Relaxed structures: I4/mmm VNi3(001) on R-3c AlF3(01-12)

2 cells of VNi3(001) on 1 of AlF3(01-12), with [1-10] along [2-1-10]; the film is strained by +1.4% and −2.7% in the plane and +0.7% along its normal. The learned potential PET-MAD placed the film on the substrate, for up to three pairs of terminations. DFT then relaxed up to 6 Å on each side of the interface, with the rest of the substrate held and the rest of the film rigid, and the same atoms of each slab alone.

The interface (12 Al, 36 F, 24 Ni and 8 V atoms), relaxed in r2SCAN+rVV10:
80
Lattice="4.7951 0 0 0 4.9969 0 0 0 50.4" pbc="T T F"
F 4.311 1.122 7.613
F 1.106 4.502 8.939
F 1.519 2.048 8.994
Al 0.034 0.986 9.195
Al 2.393 3.463 9.544
F 3.85 2.482 9.706
F 3.426 4.879 9.657
F 0.468 0.884 11.048
F 1.852 3.39 11.188
F 3.352 1.811 12.489
F 3.835 4.304 12.486
Al 0.007 0.793 12.808
Al 2.402 3.288 12.888
F 0.957 2.273 13.205
F 1.441 4.771 13.205
F 4.311 0.692 14.585
F 2.882 3.191 14.585
F 1.441 1.61 15.964
F 0.957 4.108 15.964
Al 0 0.593 16.313
Al 2.398 3.092 16.313
F 3.839 2.075 16.662
F 3.354 4.573 16.662
F 0.484 0.494 18.042
F 1.913 2.993 18.042
F 3.354 1.412 19.421
F 3.839 3.911 19.421
Al 0 0.395 19.77
Al 2.398 2.894 19.77
F 0.957 1.877 20.12
F 1.441 4.376 20.12
F 4.311 0.297 21.499
F 2.882 2.795 21.499
F 1.449 1.21 22.87
F 0.956 3.703 22.869
Al 0.006 0.194 23.216
Al 2.398 2.693 23.241
F 3.846 1.678 23.58
F 3.358 4.177 23.577
F 0.527 0.094 24.935
F 1.9 2.589 24.976
F 3.359 1.007 26.311
F 3.802 3.563 26.32
Al 4.794 0.004 26.627
Al 2.382 2.493 26.728
F 0.934 1.447 27.055
F 1.349 3.944 27.094
F 3.036 2.382 28.306
V 3.277 2.354 30.265
V 0.961 4.827 30.44
Ni 3.375 4.859 30.412
Ni 0.883 2.337 30.485
Ni 2.146 1.1 32.152
Ni 4.523 1.095 32.171
Ni 2.146 3.586 32.152
Ni 4.522 3.592 32.168
Ni 0.939 4.842 33.944
V 0.935 2.343 33.964
Ni 3.332 2.342 33.955
V 3.333 4.841 33.976
Ni 2.134 1.093 35.738
Ni 4.532 1.093 35.738
Ni 2.134 3.592 35.738
Ni 4.532 3.592 35.738
Ni 0.936 2.342 37.529
V 3.333 2.342 37.529
V 0.936 4.841 37.529
Ni 3.333 4.841 37.529
Ni 2.135 1.093 39.296
Ni 4.532 1.092 39.295
Ni 2.135 3.591 39.295
Ni 4.532 3.591 39.296
V 0.937 2.344 41.1
Ni 3.334 2.343 41.091
Ni 0.936 4.841 41.091
V 3.334 4.842 41.1
Ni 2.138 1.092 42.761
Ni 4.535 1.093 42.761
Ni 2.137 3.592 42.761
Ni 4.535 3.591 42.761

The strained slab of I4/mmm VNi3(001) alone (24 Ni and 8 V atoms), relaxed in r2SCAN+rVV10:
32
Lattice="4.7951 0 0 0 4.9969 0 0 0 25.6" pbc="T T F"
V 3.33 2.337 6.593
V 0.932 4.836 6.593
Ni 0.931 2.337 6.679
Ni 3.329 4.836 6.679
Ni 2.13 1.088 8.384
Ni 4.528 1.088 8.384
Ni 2.13 3.587 8.384
Ni 4.527 3.586 8.384
V 0.931 2.337 10.197
Ni 3.329 2.337 10.178
Ni 0.931 4.836 10.178
V 3.328 4.835 10.197
Ni 2.129 1.088 11.964
Ni 4.527 1.088 11.964
Ni 2.129 3.586 11.964
Ni 4.527 3.586 11.964
Ni 0.931 2.337 13.754
V 3.328 2.337 13.754
V 0.931 4.835 13.754
Ni 3.328 4.835 13.754
Ni 2.13 1.087 15.521
Ni 4.527 1.087 15.521
Ni 2.13 3.585 15.521
Ni 4.527 3.585 15.521
V 0.932 2.338 17.325
Ni 3.329 2.337 17.317
Ni 0.931 4.835 17.317
V 3.33 4.836 17.325
Ni 2.132 1.087 18.986
Ni 4.529 1.088 18.987
Ni 2.132 3.586 18.987
Ni 4.53 3.585 18.986

The interface (12 Al, 36 F, 24 Ni and 8 V atoms), relaxed in r2SCAN+rVV10:
80
Lattice="4.7951 0 0 0 4.9969 0 0 0 50.4" pbc="T T F"
F 4.311 1.122 7.541
F 1.519 2.048 8.922
F 1.106 4.502 8.867
Al 0.034 0.986 9.123
Al 2.393 3.463 9.472
F 3.85 2.482 9.633
F 3.426 4.879 9.584
F 0.468 0.884 10.976
F 1.852 3.39 11.116
F 3.352 1.811 12.417
F 3.835 4.304 12.414
Al 0.007 0.793 12.736
Al 2.402 3.288 12.816
F 0.957 2.273 13.133
F 1.441 4.771 13.133
F 4.311 0.692 14.512
F 2.882 3.191 14.512
F 1.441 1.61 15.892
F 0.957 4.108 15.892
Al 0 0.593 16.241
Al 2.398 3.092 16.241
F 3.839 2.075 16.59
F 3.354 4.573 16.59
F 0.484 0.494 17.97
F 1.913 2.993 17.97
F 3.354 1.412 19.349
F 3.839 3.911 19.349
Al 0 0.395 19.698
Al 2.398 2.894 19.698
F 0.957 1.877 20.047
F 1.441 4.376 20.047
F 4.311 0.297 21.427
F 2.882 2.795 21.427
F 1.455 1.22 22.804
F 0.97 3.712 22.81
Al 0.012 0.202 23.138
Al 2.409 2.699 23.182
F 3.855 1.682 23.509
F 3.37 4.183 23.511
F 0.53 0.108 24.852
F 1.941 2.599 24.929
F 3.359 1.012 26.295
F 3.81 3.593 26.31
Al 0.02 0.032 26.537
Al 2.387 2.515 26.714
F 0.917 1.474 26.995
F 1.36 3.99 27.013
F 2.937 2.414 28.31
Ni 2.778 2.465 30.336
Ni 0.384 2.457 30.379
Ni 0.382 4.95 30.356
Ni 2.785 4.956 30.371
V 1.584 1.217 32.048
Ni 3.98 1.213 32.02
Ni 1.586 3.711 32.021
V 3.982 3.713 32.047
Ni 0.386 2.463 33.842
Ni 2.784 2.463 33.846
Ni 0.386 4.961 33.84
Ni 2.784 4.962 33.841
Ni 1.585 1.215 35.614
V 3.982 1.215 35.614
V 1.585 3.713 35.614
Ni 3.982 3.713 35.614
Ni 0.386 2.464 37.404
Ni 2.784 2.464 37.404
Ni 0.386 4.963 37.404
Ni 2.784 4.963 37.404
V 1.585 1.216 39.172
Ni 3.985 1.217 39.183
Ni 1.587 3.716 39.183
V 3.982 3.714 39.172
Ni 0.388 2.464 40.977
Ni 2.785 2.465 40.977
Ni 0.388 4.963 40.977
Ni 2.786 4.962 40.977
Ni 1.588 1.216 42.699
Ni 3.985 3.715 42.699
V 3.987 1.217 42.755
V 1.589 3.716 42.755

The strained slab of I4/mmm VNi3(001) alone (24 Ni and 8 V atoms), relaxed in r2SCAN+rVV10:
32
Lattice="4.7951 0 0 0 4.9969 0 0 0 25.6" pbc="T T F"
Ni 0.39 0.008 6.604
Ni 2.788 0.008 6.604
Ni 0.39 2.506 6.604
Ni 2.788 2.507 6.604
V 1.588 1.257 8.285
Ni 3.986 1.257 8.253
Ni 1.589 3.756 8.253
V 3.986 3.756 8.285
Ni 0.39 0.008 10.074
Ni 2.787 0.008 10.074
Ni 0.39 2.507 10.074
Ni 2.787 2.507 10.074
Ni 1.588 1.257 11.845
V 3.986 1.257 11.845
V 1.588 3.756 11.845
Ni 3.986 3.756 11.845
Ni 0.389 0.008 13.636
Ni 2.787 0.008 13.636
Ni 0.389 2.507 13.636
Ni 2.787 2.507 13.636
V 1.588 1.258 15.403
Ni 3.988 1.26 15.414
Ni 1.59 3.758 15.414
V 3.986 3.757 15.403
Ni 0.391 0.009 17.209
Ni 2.789 0.008 17.208
Ni 0.392 2.506 17.208
Ni 2.788 2.507 17.209
Ni 1.591 1.259 18.931
Ni 3.989 3.757 18.931
V 3.99 1.26 18.986
V 1.593 3.758 18.986
